Relaxed structures: amorphous Hf0.7Sc0.3O1.35N0.34 on GaN

The learned potential PET-MAD made the insulator by melting and quenching. DFT then relaxed each cell, the stacks only partly.

A periodic stack with two interfaces, and hydrogen caps where the channel is cut (Ga120H18Hf28N134O62Sc12), relaxed in r2SCAN:
374
Lattice="9.5674 5.5237 0 -9.5674 5.5237 0 0 0 46.4756" pbc="T T T"
Ga -6.392 5.523 0.011
Ga 3.112 5.585 0.104
Ga 1.596 8.332 0.15
Ga -1.632 8.316 0.306
N 3.145 1.853 0.609
N -1.628 4.611 0.589
N 1.521 4.622 0.63
N 7.873 4.653 0.59
N -3.258 7.418 0.603
N 6.311 7.375 0.626
N -0.056 1.863 0.651
N -4.798 4.636 0.651
N 4.709 4.641 0.666
N -8.015 4.663 0.671
N -0.033 7.398 0.69
N 3.194 7.417 0.704
Ga 3.18 1.843 2.565
Ga -0.006 1.851 2.58
Ga -7.974 4.621 2.607
Ga -4.788 4.601 2.587
Ga -1.597 4.597 2.558
Ga 1.582 4.598 2.581
Ga 4.78 4.608 2.594
Ga 7.958 4.634 2.601
Ga -3.219 7.361 2.604
Ga 0.008 7.356 2.643
Ga 3.206 7.373 2.624
Ga 6.368 7.368 2.566
N 0 0 3.237
N -4.784 2.762 3.237
N -1.595 2.762 3.237
N 1.595 2.762 3.237
N 4.784 2.762 3.237
N -6.378 5.524 3.237
N -3.189 5.524 3.237
N 0 5.524 3.237
N 3.189 5.524 3.237
N 6.378 5.524 3.237
N -1.595 8.286 3.237
N 1.595 8.286 3.237
Ga 0 0 5.194
Ga -4.784 2.762 5.194
Ga -1.595 2.762 5.194
Ga 1.595 2.762 5.194
Ga 4.784 2.762 5.194
Ga -6.378 5.524 5.194
Ga -3.189 5.524 5.194
Ga 0 5.524 5.194
Ga 3.189 5.524 5.194
Ga 6.378 5.524 5.194
Ga -1.595 8.286 5.194
Ga 1.595 8.286 5.194
N -3.189 1.841 5.835
N 0 1.841 5.835
N 3.189 1.841 5.835
N -7.973 4.603 5.835
N -4.784 4.603 5.835
N -1.595 4.603 5.835
N 1.595 4.603 5.835
N 4.784 4.603 5.835
N 7.973 4.603 5.835
N -3.189 7.365 5.835
N 0 7.365 5.835
N 3.189 7.365 5.835
Ga -3.189 1.841 7.792
Ga 0 1.841 7.792
Ga 3.189 1.841 7.792
Ga -7.973 4.603 7.792
Ga -4.784 4.603 7.792
Ga -1.595 4.603 7.792
Ga 1.595 4.603 7.792
Ga 4.784 4.603 7.792
Ga 7.973 4.603 7.792
Ga -3.189 7.365 7.792
Ga 0 7.365 7.792
Ga 3.189 7.365 7.792
N 0 0 8.432
N -4.784 2.762 8.432
N -1.595 2.762 8.432
N 1.595 2.762 8.432
N 4.784 2.762 8.432
N -6.378 5.524 8.432
N -3.189 5.524 8.432
N 0 5.524 8.432
N 3.189 5.524 8.432
N 6.378 5.524 8.432
N -1.595 8.286 8.432
N 1.595 8.286 8.432
Ga 0 0 10.389
Ga -4.784 2.762 10.389
Ga -1.595 2.762 10.389
Ga 1.595 2.762 10.389
Ga 4.784 2.762 10.389
Ga -6.378 5.524 10.389
Ga -3.189 5.524 10.389
Ga 0 5.524 10.389
Ga 3.189 5.524 10.389
Ga 6.378 5.524 10.389
Ga -1.595 8.286 10.389
Ga 1.595 8.286 10.389
N -3.189 1.841 11.029
N 0 1.841 11.029
N 3.189 1.841 11.029
N -7.973 4.603 11.029
N -4.784 4.603 11.029
N -1.595 4.603 11.029
N 1.595 4.603 11.029
N 4.784 4.603 11.029
N 7.973 4.603 11.029
N -3.189 7.365 11.029
N 0 7.365 11.029
N 3.189 7.365 11.029
H -3.189 1.841 12.049
H 0 1.841 12.049
H 3.189 1.841 12.049
H -7.973 4.603 12.049
H -1.595 4.603 12.049
H 4.784 4.603 12.049
H -3.189 7.365 12.049
H 0 7.365 12.049
H 3.189 7.365 12.049
H -3.189 1.841 16.009
H 0 1.841 16.009
H 3.189 1.841 16.009
H -7.973 4.603 16.009
H -1.595 4.603 16.009
H 4.784 4.603 16.009
H -3.189 7.365 16.009
H 0 7.365 16.009
H 3.189 7.365 16.009
N -3.189 1.841 17.029
N 0 1.841 17.029
N 3.189 1.841 17.029
N -7.973 4.603 17.029
N -4.784 4.603 17.029
N -1.595 4.603 17.029
N 1.595 4.603 17.029
N 4.784 4.603 17.029
N 7.973 4.603 17.029
N -3.189 7.365 17.029
N 0 7.365 17.029
N 3.189 7.365 17.029
Ga 0 0 17.669
Ga -4.784 2.762 17.669
Ga -1.595 2.762 17.669
Ga 1.595 2.762 17.669
Ga 4.784 2.762 17.669
Ga -6.378 5.524 17.669
Ga -3.189 5.524 17.669
Ga 0 5.524 17.669
Ga 3.189 5.524 17.669
Ga 6.378 5.524 17.669
Ga -1.595 8.286 17.669
Ga 1.595 8.286 17.669
N 0 0 19.626
N -4.784 2.762 19.626
N -1.595 2.762 19.626
N 1.595 2.762 19.626
N 4.784 2.762 19.626
N -6.378 5.524 19.626
N -3.189 5.524 19.626
N 0 5.524 19.626
N 3.189 5.524 19.626
N 6.378 5.524 19.626
N -1.595 8.286 19.626
N 1.595 8.286 19.626
Ga -3.189 1.841 20.266
Ga 0 1.841 20.266
Ga 3.189 1.841 20.266
Ga -7.973 4.603 20.266
Ga -4.784 4.603 20.266
Ga -1.595 4.603 20.266
Ga 1.595 4.603 20.266
Ga 4.784 4.603 20.266
Ga 7.973 4.603 20.266
Ga -3.189 7.365 20.266
Ga 0 7.365 20.266
Ga 3.189 7.365 20.266
N -3.189 1.841 22.223
N 0 1.841 22.223
N 3.189 1.841 22.223
N -7.973 4.603 22.223
N -4.784 4.603 22.223
N -1.595 4.603 22.223
N 1.595 4.603 22.223
N 4.784 4.603 22.223
N 7.973 4.603 22.223
N -3.189 7.365 22.223
N 0 7.365 22.223
N 3.189 7.365 22.223
Ga 0 0 22.863
Ga -4.784 2.762 22.863
Ga -1.595 2.762 22.863
Ga 1.595 2.762 22.863
Ga 4.784 2.762 22.863
Ga -6.378 5.524 22.863
Ga -3.189 5.524 22.863
Ga 0 5.524 22.863
Ga 3.189 5.524 22.863
Ga 6.378 5.524 22.863
Ga -1.595 8.286 22.863
Ga 1.595 8.286 22.863
N 0 0 24.82
N -4.784 2.762 24.82
N -1.595 2.762 24.82
N 1.595 2.762 24.82
N 4.784 2.762 24.82
N -6.378 5.524 24.82
N -3.189 5.524 24.82
N 0 5.524 24.82
N 3.189 5.524 24.82
N 6.378 5.524 24.82
N -1.595 8.286 24.82
N 1.595 8.286 24.82
Ga -4.768 4.597 25.423
Ga -1.593 4.59 25.434
Ga 0.02 1.834 25.519
Ga 3.187 1.854 25.476
Ga 1.615 4.584 25.461
Ga 4.786 4.598 25.468
Ga -3.186 7.358 25.462
Ga 0.011 7.375 25.462
Ga 3.185 7.366 25.473
Ga 6.379 7.356 25.463
Ga -1.577 10.131 25.514
Ga 1.582 10.129 25.484
N -4.698 4.556 27.337
N -1.536 4.54 27.353
N -7.957 4.613 27.43
N 1.684 4.552 27.398
N 4.81 4.557 27.426
N -3.143 7.318 27.404
N 6.396 7.298 27.406
N -6.342 7.362 27.419
N 0.062 7.364 27.409
N 3.209 7.352 27.422
N 0.073 1.816 27.49
N -1.528 10.111 27.51
Ga -6.299 5.485 27.897
Ga 0.068 5.48 27.874
Ga -1.556 2.708 28.029
Ga -3.122 5.464 28.022
Ga 3.237 5.517 28.043
Ga 4.818 8.261 27.998
Ga 6.388 5.459 28.064
Ga -4.727 8.234 28.053
Ga -1.544 8.233 28.054
Ga 1.636 8.302 28.131
Ga 1.653 2.747 28.229
Ga -9.483 5.526 28.263
O 0.247 5.444 29.687
O -5.912 5.491 29.675
O -1.792 2.405 29.828
O -2.736 5.179 29.811
O -4.745 2.837 29.86
O 6.267 5.191 29.949
O 3.275 5.581 29.935
O -1.64 7.936 29.884
O -4.611 8.079 29.923
O 1.831 8.621 29.913
O 0.015 0.127 30.157
N 1.918 2.821 30.151
Hf -6.225 7.067 30.835
Hf -1.246 6.151 30.927
Sc 7.713 6.164 30.885
Hf -3.092 3.477 31.04
Hf -6.249 3.731 31.025
Hf 1.728 4.729 30.958
Hf -3.097 8.713 31.224
Hf 4.547 6.067 31.549
O -7.071 5.451 31.881
O 6.33 7.166 31.94
O -4.468 4.621 32.043
O -1.428 9.898 32.044
O -1.619 4.343 32.053
N 0.428 5.95 32.228
Hf 0.586 10.595 32.197
N 3.508 7.647 32.268
N -2.407 7.177 32.398
O 5.487 4.435 32.477
O -5.204 7.508 32.526
N 2.957 4.97 32.652
O 0.927 8.802 33.044
Hf 1.967 6.961 33.333
Hf -4.033 6.033 33.474
O 0.361 0.796 33.62
Sc -1.001 8.368 33.553
Hf -0.635 4.928 33.734
Hf 4.08 3.682 33.842
O 0.518 3.565 34.383
O -2.483 5.112 34.597
O -0.398 6.701 34.673
O 2.998 2.183 34.986
O -5.035 5.135 35.026
O -3.789 7.52 34.972
O 4.683 4.875 35.236
O 2.547 6.93 35.202
Hf 1.016 1.915 35.327
O -1.4 8.938 35.362
Hf -1.949 7.008 36.066
Hf -3.502 4.108 36.176
Hf 4.059 6.413 36.264
Hf -5.214 6.742 36.441
O 0.337 0.43 36.651
N -1.78 3.104 36.673
N 5.071 8.001 37.024
Sc -0.725 9.789 37.048
N 1.263 2.89 37.222
N -3.441 5.854 37.237
O 1.136 8.381 37.296
O -0.598 5.849 37.375
O 4.488 2.918 37.527
N 7.025 5.26 37.648
O -6.621 5.804 37.587
O -1.935 8.124 37.762
Hf -2.654 1.665 37.932
Hf -0.431 3.865 37.996
O 3.252 5.842 37.99
Sc 2.591 9.356 38.097
Sc 2.772 3.782 38.287
Sc 1.135 6.596 38.304
Hf 1.16 1.075 38.523
Sc 6.054 3.691 38.482
Sc -2.079 6.409 39.035
O -0.791 2.024 39.115
N 1.012 10.246 39.315
N 1.184 4.743 39.377
O -1.823 4.472 39.582
O -0.263 7.283 39.743
O 5.96 7.344 39.793
N 2.673 7.848 39.783
N 2.466 2.257 39.861
O 4.487 4.37 39.948
O -3.496 7.578 39.924
Hf 4.22 6.463 40.064
Hf 0.937 8.62 40.47
Hf -5.288 7.769 40.732
Sc -1.884 2.883 40.781
Hf 1.549 3.865 41.08
O -0.126 3.247 41.881
O -1.825 1.275 42.236
O -5.161 6.316 42.242
O 4.737 6.314 42.157
O 3.419 3.313 42.252
O -3.411 3.562 42.285
O 2.151 5.502 42.31
O 0.88 8.49 42.499
O -8.082 6.28 42.674
Sc -0.168 1.773 43.366
Hf 4.008 4.889 43.445
Hf 6.236 7.309 43.363
Hf -4.44 4.824 43.45
Sc 2.994 1.741 43.601
Hf 1.322 6.788 43.636
Sc 1.376 10.1 43.696
O -1.771 2.364 44.643
O 1.411 2.604 44.607
O -4.657 3.044 44.576
O 4.314 3.14 44.634
O -6.317 5.403 44.588
O 5.723 5.636 44.565
O -3.278 5.723 44.64
O -0.079 5.972 44.639
O -0.09 10.955 44.654
O 2.859 5.836 44.754
O 1.761 8.378 44.827
Ga -1.656 2.742 46.426
Ga -4.818 2.814 46.418
Ga 1.524 2.779 46.419
Ga 4.688 2.842 46.411
Ga -3.211 5.554 46.446
Ga -0.058 5.556 46.417
Ga 6.235 5.567 46.377
Ga -0.059 0.042 46.467

A periodic stack with two interfaces, and hydrogen caps where the channel is cut (Ga120H18Hf28N134O62Sc12), relaxed in r2SCAN:
374
Lattice="9.5674 5.5237 0 -9.5674 5.5237 0 0 0 45.0893" pbc="T T T"
Ga 3.236 5.574 0.027
Ga 0.067 0.052 0.089
Ga 4.768 2.792 0.123
Ga 6.381 5.582 0.114
Ga -1.59 8.385 0.081
Ga -3.171 5.545 0.288
N -1.551 4.614 0.514
N 0.013 1.909 0.626
N -7.913 4.636 0.636
N -4.794 4.658 0.611
N 1.585 4.702 0.597
N -0.002 7.436 0.615
N 3.192 7.424 0.646
N -3.186 1.903 0.673
N 3.165 1.893 0.668
N 4.8 4.633 0.698
N 8.002 4.693 0.7
N -3.173 7.396 0.675
Ga 1.591 4.619 2.548
Ga 3.174 1.84 2.591
Ga -3.187 1.856 2.596
Ga 0.003 1.854 2.576
Ga -7.96 4.598 2.575
Ga -4.808 4.601 2.595
Ga -1.56 4.591 2.56
Ga 4.779 4.613 2.626
Ga 7.979 4.618 2.625
Ga -3.186 7.381 2.645
Ga 0.011 7.368 2.556
Ga 3.184 7.375 2.578
N 0 0 3.237
N -4.784 2.762 3.237
N -1.595 2.762 3.237
N 1.595 2.762 3.237
N 4.784 2.762 3.237
N -6.378 5.524 3.237
N -3.189 5.524 3.237
N 0 5.524 3.237
N 3.189 5.524 3.237
N 6.378 5.524 3.237
N -1.595 8.286 3.237
N 1.595 8.286 3.237
Ga 0 0 5.194
Ga -4.784 2.762 5.194
Ga -1.595 2.762 5.194
Ga 1.595 2.762 5.194
Ga 4.784 2.762 5.194
Ga -6.378 5.524 5.194
Ga -3.189 5.524 5.194
Ga 0 5.524 5.194
Ga 3.189 5.524 5.194
Ga 6.378 5.524 5.194
Ga -1.595 8.286 5.194
Ga 1.595 8.286 5.194
N -3.189 1.841 5.835
N 0 1.841 5.835
N 3.189 1.841 5.835
N -7.973 4.603 5.835
N -4.784 4.603 5.835
N -1.595 4.603 5.835
N 1.595 4.603 5.835
N 4.784 4.603 5.835
N 7.973 4.603 5.835
N -3.189 7.365 5.835
N 0 7.365 5.835
N 3.189 7.365 5.835
Ga -3.189 1.841 7.791
Ga 0 1.841 7.791
Ga 3.189 1.841 7.791
Ga -7.973 4.603 7.791
Ga -4.784 4.603 7.791
Ga -1.595 4.603 7.791
Ga 1.595 4.603 7.791
Ga 4.784 4.603 7.791
Ga 7.973 4.603 7.791
Ga -3.189 7.365 7.791
Ga 0 7.365 7.791
Ga 3.189 7.365 7.791
N 0 0 8.432
N -4.784 2.762 8.432
N -1.595 2.762 8.432
N 1.595 2.762 8.432
N 4.784 2.762 8.432
N -6.378 5.524 8.432
N -3.189 5.524 8.432
N 0 5.524 8.432
N 3.189 5.524 8.432
N 6.378 5.524 8.432
N -1.595 8.286 8.432
N 1.595 8.286 8.432
Ga 0 0 10.389
Ga -4.784 2.762 10.389
Ga -1.595 2.762 10.389
Ga 1.595 2.762 10.389
Ga 4.784 2.762 10.389
Ga -6.378 5.524 10.389
Ga -3.189 5.524 10.389
Ga 0 5.524 10.389
Ga 3.189 5.524 10.389
Ga 6.378 5.524 10.389
Ga -1.595 8.286 10.389
Ga 1.595 8.286 10.389
N -3.189 1.841 11.029
N 0 1.841 11.029
N 3.189 1.841 11.029
N -7.973 4.603 11.029
N -4.784 4.603 11.029
N -1.595 4.603 11.029
N 1.595 4.603 11.029
N 4.784 4.603 11.029
N 7.973 4.603 11.029
N -3.189 7.365 11.029
N 0 7.365 11.029
N 3.189 7.365 11.029
H -3.189 1.841 12.049
H 0 1.841 12.049
H 3.189 1.841 12.049
H -7.973 4.603 12.049
H -1.595 4.603 12.049
H 4.784 4.603 12.049
H -3.189 7.365 12.049
H 0 7.365 12.049
H 3.189 7.365 12.049
H -3.189 1.841 16.009
H 0 1.841 16.009
H 3.189 1.841 16.009
H -7.973 4.603 16.009
H -1.595 4.603 16.009
H 4.784 4.603 16.009
H -3.189 7.365 16.009
H 0 7.365 16.009
H 3.189 7.365 16.009
N -3.189 1.841 17.029
N 0 1.841 17.029
N 3.189 1.841 17.029
N -7.973 4.603 17.029
N -4.784 4.603 17.029
N -1.595 4.603 17.029
N 1.595 4.603 17.029
N 4.784 4.603 17.029
N 7.973 4.603 17.029
N -3.189 7.365 17.029
N 0 7.365 17.029
N 3.189 7.365 17.029
Ga 0 0 17.669
Ga -4.784 2.762 17.669
Ga -1.595 2.762 17.669
Ga 1.595 2.762 17.669
Ga 4.784 2.762 17.669
Ga -6.378 5.524 17.669
Ga -3.189 5.524 17.669
Ga 0 5.524 17.669
Ga 3.189 5.524 17.669
Ga 6.378 5.524 17.669
Ga -1.595 8.286 17.669
Ga 1.595 8.286 17.669
N 0 0 19.626
N -4.784 2.762 19.626
N -1.595 2.762 19.626
N 1.595 2.762 19.626
N 4.784 2.762 19.626
N -6.378 5.524 19.626
N -3.189 5.524 19.626
N 0 5.524 19.626
N 3.189 5.524 19.626
N 6.378 5.524 19.626
N -1.595 8.286 19.626
N 1.595 8.286 19.626
Ga -3.189 1.841 20.266
Ga 0 1.841 20.266
Ga 3.189 1.841 20.266
Ga -7.973 4.603 20.266
Ga -4.784 4.603 20.266
Ga -1.595 4.603 20.266
Ga 1.595 4.603 20.266
Ga 4.784 4.603 20.266
Ga 7.973 4.603 20.266
Ga -3.189 7.365 20.266
Ga 0 7.365 20.266
Ga 3.189 7.365 20.266
N -3.189 1.841 22.223
N 0 1.841 22.223
N 3.189 1.841 22.223
N -7.973 4.603 22.223
N -4.784 4.603 22.223
N -1.595 4.603 22.223
N 1.595 4.603 22.223
N 4.784 4.603 22.223
N 7.973 4.603 22.223
N -3.189 7.365 22.223
N 0 7.365 22.223
N 3.189 7.365 22.223
Ga 0 0 22.863
Ga -4.784 2.762 22.863
Ga -1.595 2.762 22.863
Ga 1.595 2.762 22.863
Ga 4.784 2.762 22.863
Ga -6.378 5.524 22.863
Ga -3.189 5.524 22.863
Ga 0 5.524 22.863
Ga 3.189 5.524 22.863
Ga 6.378 5.524 22.863
Ga -1.595 8.286 22.863
Ga 1.595 8.286 22.863
N 0 0 24.82
N -4.784 2.762 24.82
N -1.595 2.762 24.82
N 1.595 2.762 24.82
N 4.784 2.762 24.82
N -6.378 5.524 24.82
N -3.189 5.524 24.82
N 0 5.524 24.82
N 3.189 5.524 24.82
N 6.378 5.524 24.82
N -1.595 8.286 24.82
N 1.595 8.286 24.82
Ga 0.011 1.84 25.449
Ga 6.366 7.353 25.443
Ga -4.778 4.599 25.473
Ga -1.595 4.605 25.453
Ga 1.588 4.597 25.47
Ga 4.781 4.593 25.487
Ga 7.963 4.599 25.455
Ga -0.01 7.348 25.495
Ga -6.371 7.366 25.465
Ga -3.187 7.36 25.481
Ga 3.189 7.358 25.458
Ga 1.592 10.123 25.463
N 0.03 1.81 27.397
N 1.569 4.536 27.407
N -4.783 4.568 27.444
N -1.614 4.554 27.383
N -6.348 7.321 27.412
N -3.169 7.313 27.433
N 3.168 7.314 27.397
N 6.328 7.306 27.361
N -1.628 10.1 27.387
N 1.571 10.092 27.434
N 4.757 4.538 27.452
N -0.032 7.275 27.478
Ga -1.621 2.698 27.933
Ga -6.381 5.489 28.011
Ga 3.154 5.464 28.034
Ga 9.506 5.507 27.988
Ga 1.569 8.211 28.015
Ga 4.771 8.221 28.045
Ga 1.626 2.701 28.057
Ga -0.033 5.395 28.132
Ga -3.165 5.464 28.066
Ga 6.34 5.496 28.085
Ga -4.752 8.225 28.108
Ga -1.598 8.282 28.085
O -1.745 2.416 29.68
O 1.983 2.64 29.908
O -0.08 4.845 29.921
O 6.326 5.368 29.893
O -6.457 5.491 29.929
O 2.864 5.514 29.855
O -4.607 7.836 29.935
O 1.57 8.291 29.867
O 4.571 8.261 29.873
O -1.738 8.414 29.927
O -0.161 10.882 29.861
O -3.069 5.363 29.97
Hf 1.403 10.032 30.816
Sc 3.124 7.213 30.945
Sc -4.734 4.373 31.025
Hf 1.52 4.361 31.003
Hf -2.864 7.157 31.033
Hf 7.728 5.021 31.134
Hf -6.175 7.212 31.193
Hf -1.659 3.321 31.331
O 2.991 9.154 31.889
O 3.319 3.447 32.218
N -4.515 6.442 32.218
N -1.811 1.311 32.253
O 1.681 5.908 32.256
N 0.111 3.445 32.42
O -7.606 6.138 32.391
O -1.259 6.65 32.396
N -3.377 3.782 32.468
O 4.259 6.784 32.546
N -2.685 9.046 32.513
N 0.141 9.801 32.492
Sc 0.076 1.415 33.121
Sc 5.978 7.394 33.294
Hf 5.002 3.448 33.358
Hf -0.921 8.302 33.429
Sc -0.122 5.157 33.609
Hf 2.095 9.699 33.694
Sc 2.893 6.114 33.888
Hf -3.838 5.318 33.983
O 1.422 7.796 33.983
O -5.545 4.192 34.332
O 4.663 5.013 34.516
N -1.881 4.998 34.743
O -4.353 7.561 34.656
O 1.433 5.011 34.912
O -0.348 1.221 35.097
O 6.153 7.395 35.33
O -0.761 7.596 35.374
O 2.452 2.057 35.734
N 1.6 9.806 35.726
O 3.248 7.129 35.771
O -4.329 5.485 36.072
Hf 1.254 7.689 36.114
Hf -1.694 2.322 36.392
Sc -5.786 4.118 36.429
Sc 4.876 6.013 36.366
Hf 1.116 0.683 36.543
Sc 1.758 3.869 36.546
Hf -1.799 5.989 36.514
Hf -5.17 7.369 36.543
O 3.811 3.992 36.941
O -3.081 7.475 37.02
O 0.302 5.946 37.182
N 0.292 2.526 37.355
O -2.255 3.99 37.379
O -6.516 5.839 37.473
O 7.186 6.487 37.62
O 2.003 8.186 37.982
O -4.852 3.854 38.276
O 4.229 6.205 38.285
O -9.18 5.55 38.414
O 6 4.172 38.719
O -5.145 7.678 38.651
O -1.192 8.867 38.746
O -1.757 6.047 38.798
O 1.829 4.225 38.985
Hf 4.001 4.315 39.048
Hf -3.006 7.704 39.064
Hf 7.688 5.272 39.163
Hf 0.19 5.533 39.176
Hf -2.988 4.148 39.304
Sc 3.73 7.898 39.269
Sc 0.717 9.175 39.267
Hf 0.558 2.278 39.398
Hf -5.977 5.806 39.428
O -0.775 3.893 39.825
O -4.018 5.768 39.955
O -0.894 1.307 40.335
O -6.92 4.105 40.265
N 2.227 1.447 40.445
O -3.885 2.701 40.412
O 0.7 7.016 40.428
O 3.498 6.612 40.84
O 4.303 3.576 40.979
N 6.614 5.465 40.983
O -2.478 7.947 41.02
O -0.071 9.786 41.08
Hf 5.186 6.912 41.949
Hf 6.067 3.75 42.126
Hf -7.807 4.652 42.139
Sc -0.655 7.828 42.052
Hf 3.095 2.204 42.237
Hf 8.242 6.192 42.192
Hf 1.909 6.505 42.266
N 0.071 6.032 42.989
N -6.452 5.846 43.082
N 1.628 8.373 43.057
O -1.651 2.296 43.172
O 1.701 3.039 43.234
O -4.647 2.762 43.265
O -9.364 5.512 43.324
O 3.46 5.776 43.282
O 4.774 2.782 43.377
O 6.356 5.555 43.35
O -1.871 8.673 43.37
Ga 0.019 5.635 44.832
Ga -1.603 2.735 44.965
Ga -6.369 5.617 44.952
Ga 1.61 8.336 45.005
Ga -4.779 2.796 45.065
Ga 1.587 2.859 45.064
